Relaxed structures: R-3m RbYS2(0001) on I4/mmm Ba2ZrS4(110)

8 cells of RbYS2(0001) on 2 of Ba2ZrS4(110), with [1-100] along [1-10]; the film is strained by +0.0% and −2.6% in the plane and +0.9% along its normal. The learned potential PET-MAD placed the film on the substrate, for up to three pairs of terminations. DFT then relaxed up to 6 Å on each side of the interface, with the rest of the substrate held and the rest of the film rigid, and the same atoms of each slab alone.

The interface (28 Ba, 24 Rb, 104 S, 24 Y and 14 Zr atoms), relaxed in r2SCAN+rVV10:
194
Lattice="7.0123 0 0 0 15.7637 0 0 0 64" pbc="T T F"
S 4.852 0.002 7.504
S 1.346 7.884 7.504
Zr 3.24 7.876 8.947
Zr 6.747 15.758 8.947
S 3.738 5.41 9.044
S 0.232 13.291 9.044
S 0.225 2.466 9.058
S 3.732 10.347 9.058
Ba 3.608 2.323 9.261
Ba 0.101 5.553 9.266
Ba 0.102 10.205 9.261
Ba 3.607 13.435 9.266
S 1.92 -0.001 10.578
S 5.426 7.881 10.578
S 1.935 7.87 10.949
S 5.441 15.752 10.949
S 3.533 2.592 12.534
S 0.017 5.284 12.542
Zr 6.962 7.878 12.481
S 0.027 10.474 12.534
S 3.523 13.166 12.542
Zr 3.456 15.759 12.481
Ba 0.066 2.213 12.558
Ba 3.579 5.662 12.563
Ba 3.572 10.095 12.558
Ba 0.072 13.544 12.563
S 1.753 0 14.266
S 5.259 0 14.266
S 1.753 7.882 14.266
S 5.259 7.882 14.266
Zr 0 0 16.019
Ba 3.506 2.236 16.019
S 0 2.579 16.019
S 3.506 5.303 16.019
Ba 0 5.645 16.019
Zr 3.506 7.882 16.019
Ba 0 10.118 16.019
S 3.506 10.461 16.019
S 0 13.184 16.019
Ba 3.506 13.527 16.019
S 1.753 0 17.772
S 5.259 0 17.772
S 1.753 7.882 17.772
S 5.259 7.882 17.772
Zr 3.506 0 19.525
Ba 0 2.236 19.525
S 3.506 2.579 19.525
S 0 5.303 19.525
Ba 3.506 5.645 19.525
Zr 0 7.882 19.525
Ba 3.506 10.118 19.525
S 0 10.461 19.525
S 3.506 13.184 19.525
Ba 0 13.527 19.525
S 1.753 0 21.278
S 5.259 0 21.278
S 1.753 7.882 21.278
S 5.259 7.882 21.278
Zr 0 0 23.031
Ba 3.506 2.236 23.031
S 0 2.579 23.031
S 3.506 5.303 23.031
Ba 0 5.645 23.031
Zr 3.506 7.882 23.031
Ba 0 10.118 23.031
S 3.506 10.461 23.031
S 0 13.184 23.031
Ba 3.506 13.527 23.031
S 1.753 0 24.784
S 5.259 0 24.784
S 1.753 7.882 24.784
S 5.259 7.882 24.784
Ba 0.047 2.189 26.439
Ba 0.053 13.562 26.421
S 0.045 5.27 26.519
Ba 3.567 5.67 26.453
Zr 6.968 7.877 26.546
Ba 3.564 10.084 26.464
S 0.05 10.484 26.526
S 3.559 2.586 26.587
S 3.547 13.167 26.573
Zr 3.466 15.758 26.563
S 1.916 7.869 28.138
S 5.422 15.742 28.172
S 5.367 7.877 28.426
S 1.865 15.757 28.462
Ba 0.059 5.545 29.706
Ba 0.064 10.211 29.708
Ba 3.558 2.302 29.867
Ba 3.554 13.452 29.866
S 3.796 5.423 30.134
Zr 3.224 7.875 30.143
S 3.788 10.332 30.118
Zr 6.778 15.754 30.134
S 0.304 2.46 30.289
S 0.318 13.292 30.317
S 1.227 7.877 31.516
S 4.88 15.758 31.618
Rb 6.653 1.952 33.971
Rb 6.797 5.921 34.044
Rb 6.796 9.823 34.046
Rb 6.656 13.79 33.97
S 1.995 1.964 36.131
S 5.534 3.936 36.136
S 5.548 7.871 36.148
S 5.534 11.807 36.137
S 1.995 13.778 36.132
S 5.526 15.753 36.147
S 2.018 5.904 36.178
S 2.018 9.838 36.178
Y 4.311 1.959 37.589
Y 0.846 3.924 37.642
Y 4.327 5.899 37.608
Y 4.327 9.843 37.608
Y 0.846 11.818 37.643
Y 4.311 13.784 37.589
Y 0.839 15.753 37.626
Y 0.855 7.871 37.664
S 6.643 1.958 39.137
S 3.169 3.925 39.135
S 3.179 7.871 39.146
S 3.169 11.817 39.136
S 6.643 13.785 39.137
S 3.16 15.753 39.126
S 6.651 5.896 39.15
S 6.651 9.846 39.151
Rb 1.957 1.96 41.474
Rb 5.464 3.93 41.474
Rb 1.957 5.901 41.474
Rb 5.464 7.871 41.474
Rb 1.957 9.842 41.474
Rb 5.464 11.812 41.474
Rb 1.957 13.782 41.474
Rb 5.464 15.753 41.474
S 4.302 1.96 43.819
S 0.796 3.93 43.819
S 4.302 5.901 43.819
S 0.796 7.871 43.819
S 4.302 9.842 43.819
S 0.796 11.812 43.819
S 4.302 13.783 43.819
S 0.796 15.753 43.819
Y 6.632 1.96 45.316
Y 3.126 3.93 45.316
Y 6.632 5.901 45.316
Y 3.126 7.871 45.316
Y 6.632 9.842 45.316
Y 3.126 11.812 45.316
Y 6.632 13.783 45.316
Y 3.126 15.753 45.316
S 1.951 1.96 46.813
S 5.457 3.93 46.813
S 1.951 5.9 46.813
S 5.457 7.871 46.813
S 1.951 9.841 46.813
S 5.457 11.812 46.813
S 1.951 13.782 46.813
S 5.457 15.753 46.813
Rb 4.295 1.96 49.159
Rb 0.789 3.93 49.159
Rb 4.295 5.901 49.159
Rb 0.789 7.871 49.159
Rb 4.295 9.842 49.159
Rb 0.789 11.812 49.159
Rb 4.295 13.782 49.159
Rb 0.789 15.753 49.159
S 6.627 1.96 51.478
S 3.089 3.93 51.478
S 6.627 5.901 51.478
S 3.089 7.871 51.478
S 6.627 9.842 51.478
S 3.089 11.812 51.478
S 6.627 13.783 51.478
S 3.089 15.753 51.478
Y 1.945 1.956 53.006
Y 5.412 3.927 52.963
Y 1.945 5.897 53.006
Y 5.412 7.868 52.963
Y 1.945 9.838 53.006
Y 5.412 11.809 52.963
Y 1.945 13.778 53.006
Y 5.412 15.75 52.963
S 4.252 1.96 54.463
S 0.735 3.929 54.482
S 4.252 5.9 54.463
S 0.735 7.87 54.482
S 4.252 9.841 54.463
S 0.735 11.811 54.482
S 4.252 13.782 54.463
S 0.735 15.752 54.482
Rb 6.543 1.957 56.541
Rb 6.543 5.898 56.541
Rb 6.543 9.839 56.541
Rb 6.543 13.78 56.541

The strained slab of R-3m RbYS2(0001) alone (24 Rb, 48 S and 24 Y atoms), relaxed in r2SCAN+rVV10:
96
Lattice="7.0123 0 0 0 15.7637 0 0 0 35.84" pbc="T T F"
Rb 6.733 1.963 6.736
Rb 6.729 5.899 6.737
Rb 6.733 9.843 6.737
Rb 6.729 13.778 6.736
S 5.52 3.93 8.737
S 5.52 7.871 8.736
S 5.52 11.811 8.737
S 5.521 15.753 8.734
S 2.007 1.96 8.755
S 2.006 5.901 8.756
S 2.006 9.842 8.757
S 2.006 13.782 8.755
Y 4.31 1.959 10.221
Y 4.309 5.901 10.222
Y 4.309 9.841 10.222
Y 4.309 13.782 10.221
Y 0.849 3.93 10.265
Y 0.848 7.871 10.265
Y 0.848 11.812 10.265
Y 0.848 15.753 10.263
S 6.641 1.96 11.737
S 3.165 3.93 11.739
S 6.641 5.901 11.738
S 3.165 7.871 11.739
S 6.641 9.842 11.738
S 3.165 11.813 11.739
S 6.64 13.783 11.737
S 3.165 15.753 11.738
Rb 1.953 1.96 14.079
Rb 5.459 3.931 14.079
Rb 1.953 5.901 14.079
Rb 5.459 7.872 14.079
Rb 1.953 9.842 14.079
Rb 5.459 11.813 14.079
Rb 1.953 13.783 14.079
Rb 5.459 15.754 14.079
S 4.297 1.961 16.425
S 0.791 3.931 16.425
S 4.297 5.902 16.425
S 0.791 7.872 16.425
S 4.297 9.842 16.425
S 0.791 11.813 16.425
S 4.297 13.783 16.425
S 0.791 15.754 16.425
Y 6.627 1.96 17.922
Y 3.121 3.931 17.922
Y 6.627 5.901 17.922
Y 3.121 7.872 17.922
Y 6.627 9.842 17.922
Y 3.121 11.813 17.922
Y 6.627 13.783 17.922
Y 3.121 15.754 17.922
S 1.947 1.96 19.419
S 5.453 3.931 19.419
S 1.947 5.901 19.419
S 5.453 7.871 19.419
S 1.947 9.842 19.419
S 5.453 11.812 19.419
S 1.947 13.783 19.419
S 5.453 15.753 19.419
Rb 4.29 1.96 21.764
Rb 0.784 3.931 21.764
Rb 4.29 5.901 21.764
Rb 0.784 7.872 21.764
Rb 4.29 9.842 21.764
Rb 0.784 11.813 21.764
Rb 4.29 13.783 21.764
Rb 0.784 15.754 21.764
S 6.622 1.961 24.084
S 3.084 3.931 24.084
S 6.622 5.902 24.084
S 3.084 7.872 24.084
S 6.622 9.842 24.084
S 3.084 11.813 24.084
S 6.622 13.783 24.084
S 3.084 15.754 24.084
Y 1.94 1.956 25.612
Y 5.408 3.928 25.569
Y 1.94 5.897 25.612
Y 5.408 7.869 25.569
Y 1.94 9.838 25.612
Y 5.408 11.81 25.569
Y 1.94 13.779 25.612
Y 5.408 15.751 25.569
S 4.247 1.96 27.069
S 0.73 3.93 27.087
S 4.247 5.901 27.069
S 0.73 7.871 27.087
S 4.247 9.842 27.069
S 0.73 11.812 27.087
S 4.247 13.783 27.069
S 0.73 15.752 27.087
Rb 6.538 1.958 29.146
Rb 6.538 5.898 29.146
Rb 6.538 9.839 29.146
Rb 6.538 13.78 29.146
